Relaxed structures: Pnma YF3(101) on P2/c GdTaO4(010)

1 cell of YF3(101) on 2 of GdTaO4(010), with [010] along [101]; the film is strained by +3.4% and −0.2% in the plane and −1.0% along its normal. The learned potential PET-MAD placed the film on the substrate, for up to three pairs of terminations. DFT then relaxed up to 6 Å on each side of the interface, with the rest of the substrate held and the rest of the film rigid, and the same atoms of each slab alone.

The interface (72 F, 16 Gd, 64 O, 16 Ta and 24 Y atoms), relaxed in r2SCAN+rVV10:
192
Lattice="-4.522 5.2896 0 -5.7599 -5.2896 0 0 0 56" pbc="T T F"
O -6.884 -2.409 6.582
O -8.848 -0.227 6.581
O -3.707 -0.227 6.581
O -6.265 2.881 6.582
Gd -5.607 -3.965 7.538
Gd -4.988 1.325 7.538
Ta -7.869 -1.321 7.687
Ta -2.728 -1.321 7.687
O -4.099 -2.564 8.425
O -6.494 -0.079 8.428
O -1.353 -0.079 8.428
O -3.481 2.725 8.425
O -6.846 -2.709 9.234
O -8.889 0.063 9.233
O -3.748 0.063 9.233
O -6.227 2.581 9.234
Ta -7.557 1.322 9.921
Ta -2.416 1.322 9.921
Gd -5.296 -1.321 10.272
Gd -4.677 3.968 10.272
O -4.219 -3.153 11.103
O -6.375 0.508 11.105
O -1.234 0.508 11.105
O -3.6 2.136 11.103
O -6.685 -2.105 11.996
O -9.048 -0.54 11.996
O -3.907 -0.54 11.996
O -6.066 3.185 11.996
Gd -5.605 -3.967 12.822
Gd -4.986 1.322 12.822
Ta -7.866 -1.322 13.216
Ta -2.725 -1.322 13.216
O -4.059 -2.6 13.933
O -6.532 -0.045 13.933
O -1.391 -0.045 13.933
O -3.44 2.689 13.933
O -6.842 -2.689 14.607
O -8.891 0.045 14.607
O -3.75 0.045 14.607
O -6.223 2.6 14.607
Ta -7.557 1.322 15.325
Ta -2.416 1.322 15.325
Gd -5.296 -1.322 15.718
Gd -4.677 3.967 15.718
O -4.216 -3.185 16.545
O -6.375 0.54 16.545
O -1.234 0.54 16.545
O -3.597 2.105 16.545
O -6.685 -2.105 17.458
O -9.048 -0.54 17.458
O -3.907 -0.54 17.458
O -6.066 3.185 17.458
Gd -5.605 -3.967 18.284
Gd -4.986 1.322 18.284
Ta -7.866 -1.322 18.677
Ta -2.725 -1.322 18.677
O -4.059 -2.6 19.395
O -6.532 -0.045 19.395
O -1.391 -0.045 19.395
O -3.44 2.689 19.395
O -6.842 -2.689 20.069
O -8.891 0.045 20.069
O -3.75 0.045 20.069
O -6.223 2.6 20.069
Ta -7.557 1.322 20.787
Ta -2.416 1.322 20.787
Gd -5.296 -1.322 21.18
Gd -4.677 3.967 21.18
O -4.216 -3.185 22.006
O -6.375 0.54 22.006
O -1.234 0.54 22.006
O -3.597 2.105 22.006
O -6.723 -2.108 22.858
O -9.055 -0.563 22.927
O -3.883 -0.518 22.928
O -6.043 3.189 22.95
Gd -5.618 -3.992 23.72
Gd -4.965 1.338 23.776
Ta -7.859 -1.346 24.117
Ta -2.728 -1.319 24.151
O -4.079 -2.591 24.797
O -6.561 -0.052 24.817
O -1.377 -0.087 24.914
O -3.416 2.714 24.941
O -6.755 -2.793 25.349
O -3.697 0.008 25.567
O -8.972 0.081 25.6
O -6.215 2.549 25.575
Ta -2.273 1.293 26.315
Ta -7.673 1.385 26.267
Gd -5.371 -1.287 26.483
Gd -4.683 3.814 26.709
O -3.724 1.813 27.428
O -4.005 -2.805 27.488
O -6.854 0.306 27.503
O -1.123 0.463 27.515
F -7.323 -2.175 27.559
F -6.008 2.841 28.547
F -4.968 -0.614 28.601
F -3.906 4.029 28.98
F -2.698 -0.111 29.335
Y -7.289 -0.935 29.367
Y -4.331 1.458 29.532
F -8.684 0.78 29.648
F -5.75 -2.67 29.718
Y -3.467 -2.278 29.885
F -2.346 2.284 29.997
Y -0.652 0.49 30.072
F -6.358 1.178 30.47
F -4.547 -0.528 30.914
F -1.737 -1.292 31.179
F -7.105 -1.073 31.485
F -4.175 -3.143 31.792
F -4.068 1.826 31.877
F -1.321 1.199 32.12
F -4.027 4.568 32.086
Y -5.571 0.272 32.696
Y -8.214 -2.162 33.081
F -3.635 -0.908 33.221
F -6.447 2.323 33.175
F -5.978 -1.91 33.485
Y -1.4 -0.688 33.486
F -7.691 0.095 33.528
Y -4.052 -3.082 33.989
F -2.642 1.195 34.302
F -4.322 3.165 34.308
F -5.693 -4.581 34.709
F -5.244 0.549 34.845
F -2.5 -1.657 35.313
F -7.812 -1.819 35.449
F -5.104 -2.304 35.857
F -7.946 1.018 35.851
Y -3.695 1.975 36.169
Y -6.333 -0.465 36.609
F -1.81 0.737 36.693
F -4.647 4.064 36.692
F -4.112 -0.167 37.017
F -5.794 1.795 37.017
Y -5.347 -4.257 37.1
Y -2.226 -1.405 37.54
F -6.576 -2.418 37.852
F -8.256 -0.448 37.859
F -3.867 -2.904 38.26
F -3.418 2.226 38.396
F -0.674 0.02 38.864
F -5.986 -0.142 39
F -3.278 -0.627 39.407
F -6.121 2.695 39.401
Y -7.629 -1.638 39.719
F -5.744 -2.875 40.243
F -8.581 0.452 40.242
Y -4.507 1.212 40.159
F -2.286 1.51 40.567
F -3.968 3.472 40.568
Y -3.521 -2.58 40.65
Y -0.4 0.272 41.09
F -4.75 -0.741 41.403
F -6.43 1.229 41.409
F -2.041 -1.227 41.81
F -7.352 -1.387 41.946
F -4.608 -3.593 42.414
F -4.16 1.535 42.55
F -1.452 1.05 42.958
F -4.295 4.372 42.952
Y -5.803 0.039 43.269
Y -2.681 2.889 43.71
F -3.918 -1.199 43.794
F -6.755 2.128 43.792
F -6.225 -2.09 44.118
F -7.895 -0.147 44.125
Y -1.693 -0.894 44.186
Y -4.368 -3.378 44.668
F -2.958 0.936 44.928
F -4.611 2.892 44.944
F -5.991 -4.844 45.311
F -5.526 0.304 45.596
F -2.724 -1.859 45.978
F -8.111 -2.102 46.143
F -5.372 -2.546 46.514
F -8.22 0.778 46.516
Y -4.028 1.683 46.762
Y -6.692 -0.783 47.356
F -2.115 0.608 47.356
F -4.784 3.755 47.387
F -4.394 -0.357 47.91
F -6.003 1.591 47.917
Y -5.549 -4.404 48.002
Y -2.447 -1.597 48.139
F -6.66 -2.569 48.642
F -8.381 -0.408 48.691
F -3.971 -2.951 48.881
F -1.16 -0.382 49.448

The strained slab of Pnma YF3(101) alone (72 F and 24 Y atoms), relaxed in r2SCAN+rVV10:
96
Lattice="-4.522 5.2896 0 -5.7599 -5.2896 0 0 0 35.84" pbc="T T F"
F -2.931 2.623 7.141
F -5.862 -0.073 7.712
F -3.175 -0.457 7.93
F -5.972 2.664 7.877
Y -7.392 -1.441 8.412
Y -4.288 1.374 8.57
F -5.436 -2.671 8.651
F -8.346 0.669 8.656
Y -3.144 -2.25 9.205
F -1.953 1.645 9.209
F -3.815 3.797 9.175
Y -5.804 -4.717 9.802
F -4.463 -0.493 10.054
F -6.138 1.478 10.051
F -1.723 -0.936 10.418
F -7.124 -1.196 10.567
F -4.307 -3.334 10.962
F -3.835 1.816 11.237
F -6.87 -3.972 11.635
F -3.981 4.652 11.615
Y -5.458 0.348 11.891
Y -8.136 -2.138 12.373
F -3.601 -0.942 12.44
F -6.455 2.408 12.434
F -5.9 -1.822 12.737
F -7.586 0.148 12.729
Y -1.396 -0.645 12.846
Y -4.03 -3.075 13.284
F -2.62 1.202 13.597
F -4.301 3.172 13.603
F -5.671 -4.574 14.004
F -5.222 0.556 14.14
F -2.478 -1.65 14.608
F -7.79 -1.812 14.744
F -7.925 1.025 15.146
F -5.082 -2.297 15.152
Y -3.673 1.981 15.463
Y -6.311 -0.458 15.904
F -1.788 0.744 15.988
F -4.625 4.071 15.986
F -4.091 -0.16 16.312
F -5.773 1.802 16.312
Y -5.326 -4.25 16.395
Y -2.204 -1.398 16.835
F -6.554 -2.411 17.147
F -8.235 -0.441 17.154
F -3.845 -2.897 17.555
F -3.396 2.233 17.691
F -0.652 0.027 18.159
F -5.964 -0.135 18.294
F -3.256 -0.621 18.702
F -6.099 2.701 18.696
Y -7.607 -1.631 19.014
F -5.722 -2.869 19.538
F -8.559 0.458 19.537
Y -4.485 1.218 19.454
Y -3.5 -2.573 19.945
F -2.265 1.517 19.862
F -3.947 3.479 19.863
Y -0.378 0.278 20.385
F -4.728 -0.734 20.698
F -6.409 1.236 20.704
F -2.019 -1.22 21.105
F -7.33 -1.38 21.241
F -4.586 -3.586 21.709
F -4.138 1.541 21.845
F -4.273 4.378 22.247
F -1.43 1.056 22.253
Y -5.781 0.046 22.564
Y -2.659 2.895 23.005
F -3.896 -1.192 23.089
F -6.733 2.135 23.087
F -6.204 -2.084 23.413
F -7.873 -0.14 23.42
Y -1.671 -0.887 23.481
Y -4.346 -3.371 23.963
F -2.936 0.943 24.222
F -4.589 2.899 24.239
F -5.97 -4.837 24.606
F -5.504 0.311 24.891
F -2.702 -1.852 25.273
F -8.089 -2.096 25.438
F -5.35 -2.539 25.809
F -8.198 0.784 25.811
Y -4.007 1.689 26.057
Y -6.67 -0.776 26.651
F -2.093 0.615 26.651
F -4.762 3.762 26.682
F -4.372 -0.35 27.204
F -5.981 1.598 27.212
Y -5.527 -4.397 27.297
Y -2.425 -1.59 27.434
F -6.638 -2.562 27.937
F -8.359 -0.401 27.985
F -3.949 -2.944 28.176
F -1.139 -0.375 28.743
